Relaxed surfaces of SiSc5Sb4 (Cmcm)

Miller indices refer to the conventional cell with roughly a = 4.2 Å, b = 57.0 Å, c = 4.0 Å. A slab's termination, or an adsorbate's site, needn't be the most stable one. Unless it was free, the lattice is the bulk crystal's, which may come from another functional.

A (010) slab (8 Sb, 10 Sc and 2 Si atoms), relaxed in r2SCAN with the first 16 atoms held:
20
Lattice="4.0316 0 0 0 4.1715 0 0 0 40.6385" pbc="T T F"
Sb 1.008 0 6.058
Sc 3.024 2.086 6.592
Sc 1.008 0 8.942
Si 3.024 2.086 9.392
Si 1.008 2.086 11.076
Sc 3.024 0 11.472
Sc 1.008 2.086 14.021
Sb 3.024 0 14.268
Sb 1.008 2.086 17.063
Sc 3.024 0 17.169
Sc 1.008 2.086 20.028
Sb 3.024 0 20.097
Sc 3.024 0 23.041
Sb 1.008 2.086 23.006
Sb 3.024 0 25.995
Sc 1.008 2.086 25.96
Sb 1.008 2.086 28.896
Sc 3.024 0 28.977
Sc 1.008 2.086 31.749
Sb 3.024 0 32.019

A (010) slab with O added as an adsorbate (1 O, 16 Sb, 20 Sc and 4 Si atoms), relaxed in r2SCAN with the first 32 atoms held:
41
Lattice="4.0316 4.1715 0 -4.0316 4.1715 0 0 0 40.6385" pbc="T T F"
Sb -1.008 4.172 6.118
Sb 3.024 4.172 6.118
Sc 1.008 2.086 6.383
Sc 1.008 6.257 6.383
Sb 1.008 2.086 9.234
Sc -1.008 4.172 9.165
Sc 3.024 4.172 9.165
Sb 1.008 6.257 9.234
Sb -1.008 4.172 12.143
Sb 3.024 4.172 12.143
Sc 1.008 2.086 12.178
Sc 1.008 6.257 12.178
Sb 1.008 2.086 15.132
Sc -1.008 4.172 15.097
Sc 3.024 4.172 15.097
Sb 1.008 6.257 15.132
Sb -1.008 4.172 18.041
Sb 3.024 4.172 18.041
Sc 1.008 2.086 18.11
Sc 1.008 6.257 18.11
Sc -1.008 4.172 20.97
Sc 3.024 4.172 20.97
Sb 1.008 2.086 21.075
Sb 1.008 6.257 21.075
Sb -1.008 4.172 23.87
Sb 3.024 4.172 23.87
Sc 1.008 2.086 24.117
Sc 1.008 6.257 24.117
Sc -1.008 4.172 26.667
Sc 3.024 4.172 26.667
Si 1.008 2.086 27.062
Si 1.008 6.257 27.062
Si -1.102 2.096 28.7
Si -0.913 6.266 28.702
Sc 1.009 4.131 29.15
Sc -3.022 4.223 29.177
Sc -1.427 2.01 31.547
Sc -0.6 6.181 31.543
Sb 1.004 3.68 31.978
Sb -3.029 4.743 32.152
O 1.002 6.749 32.523

A (010) slab with O added as an adsorbate (1 O, 16 Sb, 20 Sc and 4 Si atoms), relaxed in r2SCAN with the first 32 atoms held:
41
Lattice="4.0316 4.1715 0 -4.0316 4.1715 0 0 0 40.6385" pbc="T T F"
Sb -3.024 4.172 6.058
Sb 1.008 4.172 6.058
Sc -1.008 2.086 6.592
Sc -1.008 6.257 6.592
Sc -3.024 4.172 8.942
Sc 1.008 4.172 8.942
Si -1.008 2.086 9.392
Si -1.008 6.257 9.392
Si 1.008 2.086 11.076
Si 1.008 6.257 11.076
Sc -1.008 4.172 11.472
Sc 3.024 4.172 11.472
Sc 1.008 2.086 14.021
Sc 1.008 6.257 14.021
Sb -1.008 4.172 14.268
Sb 3.024 4.172 14.268
Sb 1.008 2.086 17.063
Sb 1.008 6.257 17.063
Sc -1.008 4.172 17.169
Sc 3.024 4.172 17.169
Sc 1.008 2.086 20.028
Sc 1.008 6.257 20.028
Sb -1.008 4.172 20.097
Sb 3.024 4.172 20.097
Sb 1.008 2.086 23.006
Sc -1.008 4.172 23.041
Sc 3.024 4.172 23.041
Sb 1.008 6.257 23.006
Sc 1.008 2.086 25.96
Sb -1.008 4.172 25.995
Sb 3.024 4.172 25.995
Sc 1.008 6.257 25.96
Sb 0.948 2.073 28.91
Sb 1.067 6.244 28.91
Sc 3.024 4.097 28.96
Sc -1.008 4.212 28.968
Sc 0.62 2.009 31.811
Sc 1.396 6.181 31.811
Sb 3.024 3.729 31.918
Sb -1.008 4.715 32.117
O -1.008 2.632 32.719

A (010) slab with O added as an adsorbate (1 O, 16 Sb, 20 Sc and 4 Si atoms), relaxed in r2SCAN with the first 32 atoms held:
41
Lattice="4.0316 4.1715 0 -4.0316 4.1715 0 0 0 40.6385" pbc="T T F"
Sb -1.008 4.172 6.118
Sb 3.024 4.172 6.118
Sc 1.008 2.086 6.383
Sc 1.008 6.257 6.383
Sb 1.008 2.086 9.234
Sc -1.008 4.172 9.165
Sc 3.024 4.172 9.165
Sb 1.008 6.257 9.234
Sb -1.008 4.172 12.143
Sb 3.024 4.172 12.143
Sc 1.008 2.086 12.178
Sc 1.008 6.257 12.178
Sb 1.008 2.086 15.132
Sc -1.008 4.172 15.097
Sc 3.024 4.172 15.097
Sb 1.008 6.257 15.132
Sb -1.008 4.172 18.041
Sb 3.024 4.172 18.041
Sc 1.008 2.086 18.11
Sc 1.008 6.257 18.11
Sc -1.008 4.172 20.97
Sc 3.024 4.172 20.97
Sb 1.008 2.086 21.075
Sb 1.008 6.257 21.075
Sb -1.008 4.172 23.87
Sb 3.024 4.172 23.87
Sc 1.008 2.086 24.117
Sc 1.008 6.257 24.117
Sc -1.008 4.172 26.667
Sc 3.024 4.172 26.667
Si 1.008 2.086 27.062
Si 1.008 6.257 27.062
Si -0.916 2.086 28.684
Si -1.1 6.257 28.684
Sc -3.024 4.134 29.169
Sc 1.008 4.209 29.169
Sc -0.576 2.086 31.527
Sc -1.44 6.257 31.527
Sb -3.024 3.59 32.068
Sb 1.008 4.753 32.068
O 1.008 2.086 32.601

A (010) slab (16 Sb, 20 Sc and 4 Si atoms), relaxed in r2SCAN with the first 32 atoms held:
40
Lattice="4.0316 4.1715 0 -4.0316 4.1715 0 0 0 40.6385" pbc="T T F"
Sb -1.008 4.172 6.118
Sb 3.024 4.172 6.118
Sc 1.008 2.086 6.383
Sc 1.008 6.257 6.383
Sb 1.008 2.086 9.234
Sc -1.008 4.172 9.165
Sc 3.024 4.172 9.165
Sb 1.008 6.257 9.234
Sb -1.008 4.172 12.143
Sb 3.024 4.172 12.143
Sc 1.008 2.086 12.178
Sc 1.008 6.257 12.178
Sb 1.008 2.086 15.132
Sc -1.008 4.172 15.097
Sc 3.024 4.172 15.097
Sb 1.008 6.257 15.132
Sb -1.008 4.172 18.041
Sb 3.024 4.172 18.041
Sc 1.008 2.086 18.11
Sc 1.008 6.257 18.11
Sc -1.008 4.172 20.97
Sc 3.024 4.172 20.97
Sb 1.008 2.086 21.075
Sb 1.008 6.257 21.075
Sb -1.008 4.172 23.87
Sb 3.024 4.172 23.87
Sc 1.008 2.086 24.117
Sc 1.008 6.257 24.117
Sc -1.008 4.172 26.667
Sc 3.024 4.172 26.667
Si 1.008 2.086 27.062
Si 1.008 6.257 27.062
Si -1.008 2.08 28.707
Si -1.008 6.251 28.707
Sc -3.024 4.162 29.183
Sc 1.008 4.163 29.181
Sc -1.008 2.067 31.517
Sc -1.009 6.238 31.517
Sb -3.024 4.153 32.068
Sb 1.007 4.154 32.064
